Relaxed point defects in Ti5C4N (R-3m)

Each is one defect in a periodic cell, named by the atoms that it adds and removes. Nearby atoms may have rearranged, and its site needn't be the most stable one. Unless it was free, the lattice is the bulk crystal's, which may come from another functional.

One Ti vacancy (C36N9Ti44), relaxed in r2SCAN:
89
Lattice="4.5738 7.922 0 -9.1476 0 0 -13.7213 -9.6825 12.4221" pbc="T T T"
Ti -4.574 2.635 0.004
Ti -3.046 5.284 0.003
Ti 3.046 5.284 0.003
C 0 3.518 1.246
C -7.625 0.88 1.255
C -4.574 0.882 1.252
C -1.523 0.88 1.255
C -6.098 3.519 1.251
C -3.05 3.519 1.251
C -4.574 6.164 1.259
C -1.526 6.163 1.251
C 1.526 6.163 1.251
Ti -10.673 -0.878 2.484
Ti -7.623 -0.878 2.484
Ti -4.574 -0.878 2.466
Ti -9.148 1.76 2.48
Ti -6.102 1.758 2.484
Ti -3.046 1.758 2.484
Ti -7.623 4.4 2.468
Ti -4.574 4.404 2.484
Ti -1.525 4.4 2.468
C -4.574 -2.641 3.731
C -10.669 -2.644 3.763
C -7.626 -2.644 3.763
C -9.148 0 3.786
C -6.097 0.005 3.762
C -3.05 0.005 3.762
C -7.618 2.64 3.762
C -4.574 2.64 3.776
C -1.53 2.64 3.762
Ti -12.199 -1.762 4.946
Ti -6.096 -1.762 4.946
Ti -9.148 3.523 4.946
Ti -9.148 -1.722 5.017
Ti -10.638 0.862 5.018
Ti -7.657 0.862 5.018
Ti -4.574 0.865 4.957
Ti -6.112 3.529 4.957
Ti -3.036 3.529 4.957
N -10.75 -0.925 6.135
N -7.545 -0.925 6.135
N -9.148 1.85 6.134
N -12.206 -3.515 6.191
N -9.148 -3.506 6.222
N -6.089 -3.515 6.191
N -4.574 -0.892 6.191
N -12.184 1.753 6.222
N -6.111 1.753 6.222
Ti -13.721 -2.641 7.446
Ti -15.23 -5.336 7.478
Ti -12.212 -5.336 7.478
Ti -9.148 -5.282 7.491
Ti -10.634 -2.601 7.478
Ti -7.662 -2.601 7.478
Ti -12.142 0.013 7.478
Ti -6.153 0.013 7.478
C -13.721 -4.412 8.65
C -15.256 -1.755 8.649
C -12.187 -1.755 8.649
C -16.769 -4.401 8.654
C -10.674 -4.401 8.654
C -9.148 -1.817 8.678
C -13.721 0.879 8.654
C -10.721 0.908 8.676
C -7.574 0.908 8.676
Ti -13.721 -6.183 9.91
Ti -15.251 -3.524 9.938
Ti -12.192 -3.524 9.938
Ti -13.721 -0.876 9.937
Ti -10.653 -0.87 9.909
Ti -7.642 -0.87 9.909
Ti -16.775 -6.159 9.953
Ti -10.667 -6.159 9.953
Ti -9.148 -3.526 9.953
C -13.721 -7.923 11.141
C -19.818 -7.923 11.171
C -16.772 -7.923 11.171
C -18.295 -5.281 11.179
C -15.246 -5.279 11.17
C -12.197 -5.279 11.17
C -16.769 -2.642 11.172
C -13.721 -2.641 11.161
C -10.674 -2.642 11.172
Ti -15.248 -7.042 12.414
Ti -12.195 -7.042 12.414
Ti -13.721 -4.404 12.409
Ti -15.25 -1.758 12.412
Ti -12.193 -1.758 12.412
Ti -9.148 -1.763 12.419

One N vacancy (C36N8Ti45), relaxed in r2SCAN:
89
Lattice="4.5738 7.922 0 -9.1476 0 0 -13.7213 -9.6825 12.4221" pbc="T T T"
Ti -6.099 0 0.004
Ti -3.048 0 0.004
Ti 0 0.005 0.003
Ti -4.574 2.641 0
Ti -1.519 2.641 0
Ti 1.519 2.641 0
C -7.624 0.88 1.253
C -4.574 0.88 1.252
C -1.523 0.88 1.253
C -6.101 3.519 1.256
C -3.047 3.519 1.256
C 0 3.52 1.252
C -4.574 6.165 1.256
C -1.524 6.162 1.255
C 1.524 6.162 1.255
Ti -10.672 -0.888 2.463
Ti -7.623 -0.888 2.463
Ti -4.574 -0.88 2.475
Ti -9.148 1.761 2.5
Ti -6.094 1.765 2.463
Ti -3.054 1.765 2.463
Ti -7.616 4.405 2.463
Ti -4.574 4.403 2.473
Ti -1.531 4.405 2.463
C -4.574 -2.65 3.768
C -10.669 -2.642 3.764
C -7.626 -2.642 3.764
C -9.148 0.008 3.785
C -6.106 0.005 3.768
C -3.042 0.005 3.768
C -7.63 2.637 3.784
C -4.574 2.644 3.764
C -1.517 2.637 3.784
Ti -9.148 -1.749 4.941
Ti -10.754 0.834 4.917
Ti -7.541 0.834 4.917
Ti -6.107 3.516 4.941
Ti -3.04 3.516 4.941
Ti -9.148 3.616 4.917
Ti -12.189 -1.763 4.966
Ti -6.106 -1.763 4.966
Ti -4.574 0.888 4.965
N -15.243 -3.524 6.211
N -12.199 -3.524 6.211
N -9.148 -3.521 6.208
N -13.721 -0.88 6.214
N -10.67 -0.877 6.211
N -7.625 -0.877 6.211
N -12.192 1.76 6.211
N -6.103 1.76 6.211
Ti -9.148 -5.289 7.458
Ti -15.328 -5.235 7.505
Ti -12.115 -5.235 7.505
Ti -13.721 -2.652 7.481
Ti -10.68 -2.638 7.456
Ti -7.615 -2.638 7.456
Ti -9.148 -0.096 7.505
Ti -12.188 0.005 7.481
Ti -6.107 0.005 7.481
C -13.721 -4.41 8.637
C -10.665 0.884 8.638
C -7.63 0.884 8.638
C -16.763 -4.407 8.654
C -10.679 -4.407 8.654
C -15.243 -1.759 8.658
C -12.2 -1.759 8.658
C -9.148 -1.751 8.655
C -13.721 0.876 8.658
Ti -13.721 -6.162 9.922
Ti -9.148 -3.521 9.947
Ti -13.721 -0.882 9.949
Ti -16.775 -6.166 9.959
Ti -10.667 -6.166 9.959
Ti -15.245 -3.513 9.959
Ti -12.197 -3.513 9.959
Ti -10.679 -0.884 9.959
Ti -7.616 -0.884 9.959
C -19.822 -7.921 11.167
C -16.768 -7.921 11.167
C -13.721 -7.921 11.17
C -18.295 -5.281 11.17
C -15.245 -5.282 11.169
C -12.198 -5.282 11.169
C -16.771 -2.641 11.167
C -13.721 -2.644 11.166
C -10.672 -2.641 11.167
Ti -16.77 -4.401 12.418
Ti -13.721 -4.406 12.419
Ti -10.673 -4.401 12.418
